Relaxed surfaces of Mg2Zr5O12 (P-1)

Miller indices refer to the conventional cell with roughly a = 12.1 Å, b = 6.2 Å, c = 6.1 Å, alpha = 100.1°, beta = 99.2°, gamma = 99.0°. A slab's termination, or an adsorbate's site, needn't be the most stable one. Unless it was free, the lattice is the bulk crystal's, which may come from another functional.

A (10-1) slab (8 Mg, 48 O and 20 Zr atoms), relaxed in r2SCAN:
76
Lattice="6.2114 0 0 -3.0025 12.3078 0 0 0 25.4491" pbc="T T F"
O -0.072 2.75 7.515
O 2.564 4.47 7.59
O 2.325 0.49 7.761
O -0.463 6.074 7.752
O -0.494 9.812 7.827
O 2.778 11.549 7.843
Zr 0.732 11.456 8.291
Mg 3.499 2.674 8.417
Zr 0.688 4.376 8.431
Zr 0.464 1.052 8.452
Mg 3.732 9.841 8.531
Zr 3.805 5.817 8.614
Zr 0.214 7.937 8.557
O -1.809 7.928 9.013
O 1.746 9.354 8.996
O 1.841 6.461 9.073
O 4.554 1.155 9.199
O 4.528 4.136 9.309
O 1.726 2.682 9.388
O 0.401 11.349 10.256
O 0.549 0.632 10.536
O 0.498 4.688 10.571
O 0.277 7.781 10.614
O -2.414 9.986 10.578
O 3.869 6.219 10.827
Zr 1.558 9.71 11.054
Zr 4.714 0.738 11.247
Zr 1.815 6.086 11.246
Zr -1.667 8.241 11.24
Mg 4.669 4.386 11.317
Zr 1.309 2.667 11.389
Mg -1.335 11.531 11.436
O 5.48 2.595 11.751
O 2.797 1.21 11.869
O 2.619 4.205 11.959
O 2.527 8.155 12.054
O -0.277 9.701 12.215
O 2.104 11.265 12.191
O 1.292 6.238 13.235
O -1.089 4.674 13.258
O -1.511 7.785 13.395
O -1.604 11.734 13.49
O 1.221 2.422 13.58
O 4.749 1.037 13.698
Mg 2.35 4.408 14.013
Zr 2.709 0.965 14.06
Mg 2.558 11.553 14.132
Zr -0.696 2.893 14.202
Zr 2.683 7.698 14.209
Zr -0.8 9.853 14.203
Zr -0.543 6.23 14.395
O 3.358 9.721 14.622
O 0.739 8.158 14.835
O 3.468 2.999 14.913
O 3.429 5.953 14.871
O 0.517 11.251 14.878
O 0.615 4.59 15.193
O 2.292 0.949 16.061
O 2.699 11.804 16.14
O -0.536 2.477 16.25
O 2.825 8.012 16.436
O -0.826 9.478 16.376
O -0.731 6.585 16.453
Zr 3.422 10.123 16.835
Mg 3.495 6.098 16.918
Zr 0.801 8.002 16.893
Mg 0.519 0.958 17.032
Zr 3.554 2.58 16.997
Zr 0.327 11.563 17.018
Zr 0.283 4.484 17.158
O 4.449 4.39 17.606
O 1.509 6.127 17.622
O 1.693 3.141 17.688
O 1.479 9.866 17.697
O 4.09 0.881 17.934
O -1.548 11.47 17.859

A (10-1) slab (8 Mg, 48 O and 20 Zr atoms), relaxed in r2SCAN:
76
Lattice="6.2114 0 0 -3.0025 12.3078 0 0 0 25.6159" pbc="T T F"
O -1.769 7.556 7.302
O 1.914 9.701 7.487
O 1.434 5.935 7.832
O 1.49 2.813 7.899
O 4.793 4.489 7.944
O -1.374 11.3 7.933
Zr 2.613 7.864 8.162
Zr -0.627 6.331 8.378
Zr 2.76 4.291 8.478
Mg 0.019 9.958 8.502
Mg -0.51 2.712 8.589
Zr 2.264 0.904 8.679
Zr 2.956 11.033 8.718
O 0.23 0.842 9.072
O 3.726 2.349 9.073
O 0.967 11.707 9.077
O 0.531 8.068 9.192
O 3.555 6.396 9.403
O 3.325 9.196 9.531
O 2.394 4.328 10.443
O -0.125 2.941 10.504
O -0.374 5.981 10.509
O 2.295 0.64 10.719
O -0.497 9.981 10.777
O 2.908 11.455 10.924
Mg 3.506 2.666 11.216
Zr 0.81 11.482 11.236
Zr 0.298 7.999 11.259
Zr 0.349 1.157 11.362
Zr 3.705 5.968 11.414
Mg 3.742 9.662 11.437
Zr 0.552 4.479 11.619
O -1.652 7.845 11.877
O 1.765 6.361 11.989
O 1.7 9.368 11.954
O 4.575 1.175 12.097
O 4.512 4.265 12.123
O 1.641 2.713 12.354
O 0.471 11.411 13.262
O 0.54 0.64 13.519
O -2.4 9.858 13.493
O 0.347 7.762 13.627
O 0.412 4.756 13.662
O 3.764 6.278 13.738
Zr 1.56 9.645 13.997
Mg 4.581 4.462 14.179
Zr -1.592 8.155 14.202
Zr 4.765 0.658 14.254
Zr 1.302 2.641 14.38
Zr 1.814 6.125 14.356
Mg -1.394 11.457 14.4
O 5.416 2.669 14.692
O 2.609 4.143 14.839
O 2.82 1.176 14.897
O 2.486 8.142 15.107
O 2.237 11.183 15.112
O -0.282 9.795 15.173
O 4.998 4.927 16.085
O -1.443 7.728 16.213
O 1.581 6.056 16.424
O 4.885 0.973 16.544
O 1.145 2.416 16.539
O -1.614 11.774 16.543
Zr 2.851 0.912 16.937
Zr 5.368 3.09 16.898
Mg 2.622 11.412 17.027
Mg 2.093 4.165 17.114
Zr -0.648 9.832 17.137
Zr 2.739 7.793 17.238
Zr -0.501 6.26 17.454
O 3.486 2.824 17.683
O 3.531 9.635 17.672
O 0.622 11.311 17.717
O 0.678 8.189 17.784
O 0.198 4.423 18.129
O 3.881 6.568 18.314

A (02-1) slab (16 Mg, 96 O and 40 Zr atoms), relaxed in r2SCAN:
152
Lattice="12.1172 0 0 2.9524 12.3715 0 0 0 25.8925" pbc="T T F"
O 12.301 1.422 7.465
O 8.944 0.072 7.602
O 6.034 1.763 7.656
O 2.958 0.043 7.801
O 2.927 10.436 7.788
O 9.088 10.455 7.784
O 2.95 3.287 7.945
O 9.028 3.511 7.865
O 2.97 7.304 7.999
O 9.048 7.281 7.979
O 11.873 8.958 7.978
O 5.905 9.001 8.126
Zr 4.966 -0.001 8.331
Zr 11.093 0 8.292
Zr 7.83 8.903 8.534
Zr 13.922 8.9 8.466
Zr 11.083 10.793 8.529
Zr 1.821 1.662 8.57
Zr 8.093 1.857 8.619
Mg 4.873 10.72 8.555
Zr 4.895 3.236 8.746
O 4.358 5.241 8.668
Zr 2.32 5.29 8.727
Zr 8.385 5.351 8.69
Mg 4.91 7.199 8.671
Mg 10.987 7.198 8.666
Mg 10.856 3.406 8.881
O 12.811 3.716 9.146
O 6.86 3.758 9.176
O 10.3 5.34 9.244
O 6.853 6.745 9.193
O 12.907 6.744 9.202
O 6.972 0.099 9.428
O 10.205 1.531 9.362
O 13.046 10.875 9.418
O 0.674 0.02 9.557
O 4.32 1.447 9.572
O 7.337 10.911 9.616
O 2.23 8.708 10.44
O 8.16 8.684 10.546
O 10.797 10.349 10.558
O 2.017 2.014 10.721
O 8.091 2.077 10.749
O 2.3 5.164 10.738
O 4.759 7.235 10.732
O 10.831 7.349 10.691
O 4.893 10.308 10.686
O 8.202 5.191 10.821
O 4.804 3.647 10.908
O 10.822 3.608 11.102
Zr 6.882 7.055 11.227
Zr 13.088 7.154 11.247
Zr 12.893 3.548 11.274
Mg 10.038 1.731 11.419
Zr 6.777 3.576 11.37
Mg 12.984 10.494 11.426
Mg 3.925 1.766 11.516
Zr 10.173 5.532 11.458
Zr 6.881 10.458 11.55
Zr 4.123 12.29 11.548
Zr 10.229 12.336 11.465
Mg 4.064 5.488 11.648
Zr 3.921 8.844 11.769
Zr 10.054 8.91 11.793
O 6.128 12.291 11.866
O 5.94 1.514 12.043
O 12.141 12.292 11.984
O 11.985 1.492 12.062
O 2.746 10.737 12.144
O 12.186 5.565 12.193
O 8.861 10.75 12.172
O 12.212 8.723 12.291
O 6.1 5.531 12.352
O 6.176 8.653 12.363
O 8.846 7.189 12.486
O 2.631 7.236 12.58
O 1.287 3.41 13.313
O 7.19 3.457 13.406
O 9.859 1.993 13.53
O 9.936 5.116 13.541
O 3.824 1.923 13.601
O 3.85 5.081 13.699
O 4.125 12.28 13.749
O 10.127 12.268 13.72
O 10.096 9.132 13.849
O 4.05 9.154 13.83
O 6.847 10.726 13.909
O 12.861 10.726 14.027
Zr 5.981 1.736 14.1
Zr 12.114 1.802 14.124
Mg 11.972 5.158 14.245
Zr 9.155 0.188 14.343
Zr 2.748 10.728 14.344
Zr 5.863 5.114 14.434
Mg 12.111 8.88 14.377
Zr 8.759 10.682 14.427
Mg 3.052 0.152 14.467
Zr 9.259 7.07 14.522
Mg 5.997 8.915 14.473
Zr 2.948 3.492 14.646
Zr 3.142 7.099 14.618
Zr 9.154 3.591 14.666
O 5.214 7.038 14.791
O 11.232 7 14.984
O 7.833 5.456 15.072
O 7.944 8.569 15.143
O 11.143 0.338 15.206
O 5.204 3.297 15.202
O 11.277 3.411 15.16
O 1.619 5.482 15.155
O 14.019 8.632 15.171
O 5.239 0.297 15.334
O 7.876 1.962 15.346
O 1.689 1.938 15.452
O 11.715 9.199 16.32
O 3.245 10.626 16.336
O 11.651 12.107 16.276
O 5.831 9.116 16.531
O 9.064 10.547 16.464
O 5.942 12.143 16.474
O 5.735 5.306 16.649
O 3.129 3.902 16.69
O 9.182 3.901 16.699
O 3.224 6.93 16.747
O 9.176 6.888 16.716
Mg 5.18 7.24 17.011
Zr 11.141 7.41 17.147
Mg 5.048 3.448 17.226
Mg 11.125 3.447 17.222
Zr 7.65 5.296 17.203
Zr 1.598 5.356 17.165
O 11.678 5.405 17.224
Zr 7.943 8.789 17.273
Zr 14.215 8.984 17.323
Mg 14.115 12.297 17.338
Zr 2.114 1.746 17.427
Zr 8.205 1.743 17.358
Zr 7.905 12.224 17.363
Zr 4.942 10.646 17.601
Zr 11.07 10.647 17.562
O 10.131 1.645 17.767
O 4.163 1.688 17.915
O 0.948 3.342 17.893
O 6.988 3.365 17.913
O 13.086 7.359 17.948
O 7.007 7.135 18.028
O 0.992 0.21 18.104
O 6.948 0.191 18.109
O 13.078 10.603 18.092
O 10.001 8.883 18.237
O 7.092 10.574 18.29
O 3.734 9.224 18.427

A (211) slab (16 Mg, 96 O and 40 Zr atoms), relaxed in r2SCAN:
152
Lattice="9.4772 0 0 -0.0887 16.0311 0 0 0 25.7867" pbc="T T F"
O 7.24 13.846 7.644
O 1.179 14.96 7.643
O 5.306 3.472 7.711
O 2.675 5.85 7.693
O 6.147 6.893 7.659
O 0.561 11.483 7.67
O 4.025 12.213 7.799
O 6.594 10.414 7.931
O 1.914 2.429 7.995
O 8.547 4.407 7.993
O 3.569 9.184 7.979
O 8.281 1.25 8.066
Zr 0.838 0.639 8.444
Mg 1.278 4.424 8.383
Mg 4.641 5.332 8.384
Zr 5.528 8.639 8.439
Zr 5.984 12.433 8.396
Mg -0.018 13.429 8.425
Zr 7.119 2.989 8.498
Zr 2.429 11.145 8.452
Zr 3.883 2.192 8.743
Zr 7.877 6.256 8.734
Zr 2.324 7.509 8.67
Mg 3.087 14.424 8.666
Zr 6.895 15.584 8.745
O 5.743 1.224 8.755
Zr 8.672 10.298 8.752
O 1.137 9.411 9.039
O 0.51 6.424 9.051
O 5.196 14.352 9.116
O 2.881 0.302 9.18
O 7.631 8.356 9.155
O 4.131 7.025 9.533
O 8.208 12.005 9.539
O 1.872 13.031 9.471
O 8.705 15.01 9.548
O 3.667 3.995 9.635
O 6.464 5.073 9.564
O 5.643 12.128 10.351
O 0.679 0.96 10.5
O 7.459 2.888 10.526
O 1.154 4.136 10.479
O 5.42 8.998 10.474
O 2.866 10.902 10.461
O 4.008 1.763 10.922
O 8.239 6.477 10.919
O 1.922 7.673 10.854
O 8.84 9.767 10.894
O 6.56 15.783 10.882
O 3.526 14.667 11.189
Zr 0.724 5.899 11.258
Zr 1.456 9.685 11.327
Zr 5.448 13.92 11.311
Zr 2.487 0.376 11.369
Mg 6.057 1.625 11.401
Mg 9.433 2.641 11.41
Zr 7.246 8.552 11.359
Mg 4.74 10.686 11.461
Zr 2.227 12.983 11.521
Zr 3.235 3.662 11.563
Zr 6.951 4.798 11.556
Zr 4.021 7.436 11.582
Mg 8.132 11.722 11.593
Zr 8.6 15.4 11.586
O 5.961 6.819 11.942
O 1.053 14.739 11.868
O 5.331 3.682 12.04
O 2.837 5.639 12.008
O 0.752 11.644 11.972
O 7.476 13.586 11.978
O 6.627 10.359 12.34
O 1.811 2.398 12.401
O 8.788 4.323 12.419
O 3.53 9.214 12.364
O 4.025 12.349 12.382
O 8.483 1.209 12.502
O 1.008 9.435 13.285
O 2.864 0.285 13.447
O 5.961 1.43 13.423
O 0.703 6.321 13.367
O 7.68 8.246 13.386
O 5.377 14.326 13.405
O 4.16 6.962 13.747
O 3.53 3.825 13.844
O 6.654 5.005 13.778
O 1.927 13.089 13.809
O 8.65 15.031 13.815
O 8.349 11.936 13.919
Zr 5.47 3.208 14.205
Zr 2.54 5.846 14.231
Zr 6.256 6.982 14.224
Zr 0.803 11.275 14.201
Mg 1.27 14.953 14.194
Zr 7.176 13.692 14.266
Mg 4.663 15.989 14.325
Zr 2.245 2.092 14.428
Mg 0.058 8.003 14.376
Mg 3.434 9.019 14.386
Zr 7.004 10.268 14.418
Zr 8.035 0.959 14.46
Zr 8.767 4.745 14.529
Zr 3.954 12.755 14.476
O 5.876 12.008 14.597
O 0.651 0.877 14.893
O 7.569 2.971 14.933
O 1.252 4.167 14.868
O 5.483 8.881 14.864
O 2.842 10.892 14.905
O 4.071 1.646 15.312
O 8.337 6.508 15.307
O 2.032 7.756 15.261
O 8.812 9.684 15.286
O 6.537 15.773 15.326
O 3.759 14.547 15.435
O 3.027 5.571 16.223
O 5.824 6.649 16.151
O 0.698 11.665 16.238
O 1.194 14.67 16.248
O 5.36 3.619 16.254
O 7.53 13.644 16.315
O 1.86 2.288 16.631
O 6.611 10.342 16.607
O 8.354 1.233 16.748
O 8.981 4.22 16.736
O 4.206 12.323 16.671
Zr 0.819 0.346 17.034
Zr 5.608 8.452 17.044
O 3.748 9.42 17.031
Zr 2.507 11.091 17.042
Zr 7.167 3.134 17.117
Zr 1.615 4.387 17.053
Mg 6.315 12.251 17.121
Zr 3.963 2.005 17.348
Zr 2.372 7.655 17.289
Zr 8.653 10.005 17.343
Zr 6.973 15.53 17.335
Mg 4.85 5.312 17.403
Mg 8.213 6.22 17.404
Mg -0.057 13.246 17.362
Zr 3.418 14.242 17.391
O 1.21 9.394 17.72
O 5.922 1.46 17.807
O 0.944 6.237 17.793
O 7.577 8.215 17.792
O 2.897 0.23 17.856
O 5.377 14.462 17.988
O 3.344 3.751 18.128
O 6.816 4.793 18.094
O 4.185 7.172 18.076
O 8.223 11.715 18.144
O 2.162 12.829 18.143
O 8.841 15.192 18.117

A (4-10) slab (16 Mg, 96 O and 40 Zr atoms), relaxed in r2SCAN:
152
Lattice="6.1327 0 0 0.2625 25.0707 0 0 0 25.4982" pbc="T T F"
O 4.933 14.797 7.196
O 4.441 4.277 7.627
O 1.189 2.619 7.662
O 1.92 10.417 7.719
O 1.765 13.308 7.68
O 1.578 16.931 7.683
O 4.527 0.691 7.838
O 1.38 5.851 7.838
O 4.673 11.7 7.819
O 4.723 18.68 7.796
O 4.755 22.412 7.879
O 1.479 24.273 8.004
Zr 0.571 15.113 8.1
Zr 0.589 11.602 8.285
Zr 3.842 13.477 8.287
Zr 3.533 2.465 8.355
Mg 3.622 9.767 8.436
Mg 3.551 24.02 8.366
Zr 0.375 0.913 8.524
Zr 4.038 20.651 8.528
Mg 0.561 22.498 8.542
Zr 0.27 4.294 8.601
Zr 3.252 5.771 8.695
Mg 0.625 7.599 8.71
Zr 3.481 17.206 8.671
Zr 0.441 18.468 8.776
O 2.433 19.022 8.922
O 2.699 7.878 9.008
O 5.625 9.338 8.956
O 5.205 6.294 9.12
O 6.061 20.496 9.064
O 2.462 21.913 9.057
O 2.747 15.205 9.177
O 5.654 16.607 9.22
O 2.596 4.014 9.441
O 5.859 13.733 9.361
O 2.421 1.253 9.534
O 5.27 2.631 9.493
O 0.702 11.414 10.313
O 3.439 9.943 10.43
O 3.602 12.965 10.376
O 3.801 23.982 10.408
O 0.199 0.385 10.547
O 0.481 4.753 10.643
O 3.913 20.434 10.604
O 0.397 22.542 10.573
O 3.536 17.275 10.658
O 0.61 7.662 10.81
O 0.368 18.688 10.83
O 3.209 6.132 10.873
Zr 5.628 9.613 10.948
Zr 2.596 8.127 11.124
Zr 2.688 22.312 11.055
Mg 2.505 18.948 11.217
Zr 5.291 6.092 11.262
Zr 2.774 15.047 11.256
Mg 5.568 16.871 11.284
Zr 5.842 20.727 11.299
Zr 2.215 0.595 11.44
Mg 2.314 4.248 11.402
Zr 5.613 13.107 11.388
Mg 5.505 2.411 11.48
Zr 2.574 11.532 11.518
O 1.474 13.431 11.747
O 4.778 15.007 11.69
Zr 5.577 24.08 11.668
O 1.323 16.292 11.861
O 4.148 0.892 12.05
O 1.413 2.449 11.977
O 4.374 4.084 12.001
O 4.548 8.178 12.044
O 1.397 9.75 12.129
O 4.839 11.28 12.065
O 1.683 20.796 12.149
O 1.852 23.832 12.213
O 4.553 22.304 12.302
O 2.675 18.577 13.197
O 5.376 17.049 13.285
O 5.545 20.085 13.35
O 2.126 4.531 13.433
O 5.569 6.06 13.369
O 2.818 14.918 13.448
O 2.418 7.633 13.455
O 2.592 11.726 13.498
O 5.553 13.361 13.522
O 5.905 24.589 13.637
O 2.188 0.803 13.808
O 5.491 2.379 13.752
Zr 1.651 16.801 13.83
Zr 4.392 4.278 13.98
Mg 1.461 13.399 14.018
Zr 1.353 2.703 14.111
Mg 4.652 11.562 14.096
Zr 4.751 15.215 14.059
Zr 4.191 0.763 14.242
Zr 1.675 9.718 14.236
Zr 1.387 20.154 14.2
Mg 1.66 24.01 14.214
Mg 4.723 21.933 14.281
Zr 4.37 7.683 14.374
Zr 4.541 18.569 14.443
Zr 1.338 6.197 14.55
O 3.756 9.678 14.626
O 0.223 8.148 14.688
O 0.728 22.193 14.668
O 3.692 23.606 14.841
O 0.352 11.058 14.856
O 0.699 18.339 14.926
O 3.316 20.447 14.894
O 0.634 15.425 14.951
O 3.364 2.845 15.122
O 3.527 5.868 15.068
O 3.427 16.899 15.09
O 0.131 4.396 15.185
O 1.695 13.179 16.005
O 4.545 14.558 15.964
O 1.107 2.077 16.138
O 4.37 11.797 16.058
O 4.219 0.605 16.322
O 1.575 24.274 16.279
O 1.761 9.516 16.378
O 4.767 18.967 16.442
O 1.167 20.385 16.435
O 1.341 6.473 16.542
O 4.266 7.933 16.491
O 4.795 21.859 16.576
Zr 0.654 22.413 16.722
Mg 0.209 8.211 16.788
Zr 3.714 10.039 16.803
Zr 3.747 23.674 16.827
Zr 0.563 11.516 16.897
Zr 0.458 14.898 16.974
Mg 0.534 18.383 16.956
Zr 3.19 20.229 16.971
Mg 3.344 6.043 17.062
Zr 3.433 13.345 17.143
Mg 3.677 16.861 17.132
Zr 3.124 2.334 17.211
Zr 0.245 4.208 17.213
Zr 0.262 0.697 17.398
O 5.749 16.608 17.494
O 2.474 18.469 17.62
O 2.293 4.11 17.679
O 5.585 9.959 17.66
O 2.439 15.12 17.661
O 2.505 22.201 17.703
O 5.201 2.502 17.818
O 5.046 5.393 17.78
O 5.777 13.191 17.837
O 5.651 23.95 17.816
O 2.525 11.534 17.871
O 2.033 1.013 18.302
